Relaxed point defects in HoPSe4 (P-1)

Each is one defect in a periodic cell, named by the atoms that it adds and removes. Nearby atoms may have rearranged, and its site needn't be the most stable one. Unless it was free, the lattice is the bulk crystal's, which may come from another functional.

Ho in place of one P atom (Ho9P7Se32, charge -2), loosely relaxed in r2SCAN+rVV10:
48
Lattice="6.0917 -6.4163 6.9352 -5.4528 7.2188 7.2686 -7.1829 -6.3567 7.0482" pbc="T T T"
Se -0.572 -0.051 1.95
Se -2.83 -1.444 4.429
Se 0.659 -2.98 5.35
P -4.515 -1.245 5.771
Se 3.7 -4.904 6.27
Se -3.112 -4.809 6.439
Se -2.124 1.876 6.498
Ho -1.159 -1.028 6.652
Ho 1.008 -5.217 7.308
Ho -5.672 -4.926 7.64
Ho -4.733 1.861 7.7
Se -3.835 -1.08 7.889
P 4.258 -4.704 8.416
P -2.324 -4.659 8.497
Se -0.723 -3.149 8.623
P -1.397 2.086 8.59
Se -7.53 -3.009 8.798
Se -1.092 -6.47 8.92
Se -0.007 0.365 8.89
Se -6.601 3.748 8.949
Se -6.845 0.362 9.015
Se 2.522 -4.453 9.659
Se -3.992 -4.392 9.885
Se -3.103 2.276 9.932
Se -1.88 -1.033 11.254
Se -3.336 -7.92 11.365
Se -9.221 -0.989 11.589
Se -6.276 -5.938 12.21
Se 0.302 -5.892 12.267
Ho -4.278 -1.093 12.253
Se -5.806 1.112 12.314
Se 0.072 -9.271 12.428
Se -6.346 -2.757 12.482
Se 0.994 -2.515 12.589
P -5.06 -7.712 12.677
P -10.866 -0.789 12.957
Se -2.6 -4.402 13.405
Ho -1.795 -7.38 13.623
Ho -0.989 -0.619 13.729
Ho -7.544 -0.578 13.815
Ho -5.324 -4.401 14.467
Se -4.426 -7.443 14.795
Se -3.606 -0.734 14.86
Se -10.213 -0.626 15.08
P -2.016 -4.253 15.568
Se -7.134 -2.626 15.971
Se -3.74 -4.082 16.842
Se -6.041 -5.433 19.475

Ho in place of one P atom (Ho9P7Se32, charge -1, atomic moments summing to 0.6 μB), loosely relaxed in r2SCAN+rVV10:
48
Lattice="6.0917 -6.4163 6.9352 -5.4528 7.2188 7.2686 -7.1829 -6.3567 7.0482" pbc="T T T"
Se -0.624 -0.04 1.984
Se -2.808 -1.494 4.425
Se 0.684 -2.943 5.39
P -4.493 -1.283 5.762
Se 3.677 -4.896 6.277
Se -3.163 -4.884 6.456
Ho -1.154 -1.024 6.638
Se -2.109 1.895 6.551
Ho 0.986 -5.194 7.32
Ho -5.71 -4.954 7.667
Ho -4.723 1.851 7.702
Se -3.826 -1.094 7.88
P 4.234 -4.676 8.42
P -2.359 -4.694 8.508
Se -0.784 -3.151 8.634
P -1.316 2.003 8.628
Se -7.535 -3.001 8.789
Se 0.155 0.349 8.829
Se -1.095 -6.489 8.924
Se -6.837 0.374 9.004
Se -6.523 3.763 9.001
Se 2.496 -4.422 9.656
Se -4.013 -4.41 9.907
Se -3.024 1.959 10.06
Se -1.856 -0.86 11.142
Se -3.33 -7.911 11.356
Se -9.282 -1.033 11.582
Se -6.263 -5.905 12.211
Ho -4.339 -1.029 12.163
Se 0.365 -5.898 12.267
Se -5.845 1.154 12.316
Se 0.081 -9.293 12.425
Se -6.363 -2.707 12.461
Se 0.861 -2.525 12.53
P -5.032 -7.667 12.69
P -10.943 -0.829 12.926
Se -2.521 -4.31 13.388
Ho -1.754 -7.362 13.587
Ho -7.608 -0.585 13.826
Ho -0.991 -0.602 13.832
Ho -5.257 -4.315 14.432
Se -4.352 -7.362 14.789
Se -3.631 -0.754 14.772
Se -10.311 -0.757 15.069
P -1.969 -4.209 15.573
Se -7.163 -2.628 16.01
Se -3.703 -4.041 16.831
Se -6.079 -5.44 19.493

P in place of one Ho atom (Ho7P9Se32, charge +2), relaxed in r2SCAN+rVV10:
48
Lattice="6.0917 -6.4163 6.9352 -5.4528 7.2188 7.2686 -7.1829 -6.3567 7.0482" pbc="T T T"
Se -0.172 0.108 1.725
Se -2.965 -1.854 4.587
Se 0.601 -2.891 5.323
P -4.572 -1.473 5.985
Se -3.161 -5.113 6.182
Se 3.784 -4.741 6.301
Se -2.147 1.919 6.387
Ho -1.265 -0.992 6.645
P -5.325 -5.505 7.342
Ho 1.08 -4.946 7.426
Ho -4.847 1.822 7.508
Se -3.863 -1.018 8.022
P -2.363 -4.821 8.29
P 4.428 -4.639 8.418
P -1.522 2.107 8.522
Se -0.966 -3.158 8.642
Se -1.038 -6.499 8.808
Se -6.58 3.847 8.889
Se -7.55 -2.868 9.042
Se -0.245 0.352 9.019
Se -6.829 0.461 9.108
Se -4.301 -4.707 9.38
Se 2.747 -4.827 9.763
Se -3.27 2.447 9.761
Se -3.373 -7.732 11.408
Se -2.492 -0.871 11.437
Se -9.164 -1.195 11.461
Se 0.221 -6.243 12.201
Se -6.445 -5.846 12.263
Se 0.797 -2.502 12.337
Se -5.595 -2.482 12.443
Se -5.542 0.955 12.386
P -5.134 -7.604 12.667
P -10.884 -0.947 12.739
P -4.199 -0.786 12.769
Se -0.035 -9.567 13.045
Se -2.607 -4.441 13.455
Ho -7.505 -0.702 13.708
Ho -0.906 -0.529 13.726
Ho -1.914 -7.386 13.813
Ho -5.317 -4.533 14.597
Se -4.59 -7.487 14.836
Se -10.253 -0.674 14.948
Se -3.547 -0.621 14.892
P -2.014 -4.185 15.587
Se -7.19 -2.648 15.839
Se -3.74 -4.016 16.873
Se -5.878 -5.445 19.348

P in place of one Ho atom (Ho7P9Se32, charge +1, atomic moments summing to 0.7 μB), loosely relaxed in r2SCAN+rVV10:
48
Lattice="6.0917 -6.4163 6.9352 -5.4528 7.2188 7.2686 -7.1829 -6.3567 7.0482" pbc="T T T"
Se -0.247 0.037 1.782
Se -2.943 -1.757 4.543
Se 0.591 -2.898 5.319
P -4.588 -1.396 5.913
Se -3.108 -5.107 6.192
Se 3.772 -4.786 6.306
Se -2.128 1.936 6.419
Ho -1.269 -0.986 6.635
P -5.339 -5.491 7.384
Ho 1.069 -4.953 7.423
Ho -4.808 1.833 7.568
Se -3.872 -1.002 7.971
P -2.362 -4.802 8.296
P 4.415 -4.673 8.43
Se -0.949 -3.141 8.625
P -1.495 2.104 8.552
Se -1.045 -6.495 8.816
Se -6.6 3.824 8.902
Se -7.584 -2.89 9.03
Se -0.215 0.339 9.003
Se -6.825 0.443 9.091
Se -4.259 -4.652 9.415
Se 2.69 -4.777 9.751
Se -3.216 2.418 9.825
Se -3.374 -7.762 11.403
Se -9.175 -1.173 11.473
Se -2.487 -0.973 11.459
Se 0.226 -6.103 12.222
Se -6.428 -5.851 12.266
Se 0.826 -2.545 12.393
Se -5.522 0.927 12.375
Se -5.63 -2.49 12.455
P -5.129 -7.621 12.661
P -10.909 -0.919 12.734
P -4.197 -0.822 12.772
Se -0.001 -9.476 12.902
Se -2.638 -4.462 13.447
Ho -7.524 -0.682 13.722
Ho -0.895 -0.554 13.735
Ho -1.875 -7.408 13.778
Ho -5.321 -4.535 14.6
Se -4.564 -7.491 14.822
Se -10.272 -0.67 14.936
Se -3.554 -0.623 14.892
P -2.019 -4.211 15.571
Se -7.171 -2.639 15.863
Se -3.741 -4.036 16.869
Se -5.955 -5.489 19.316
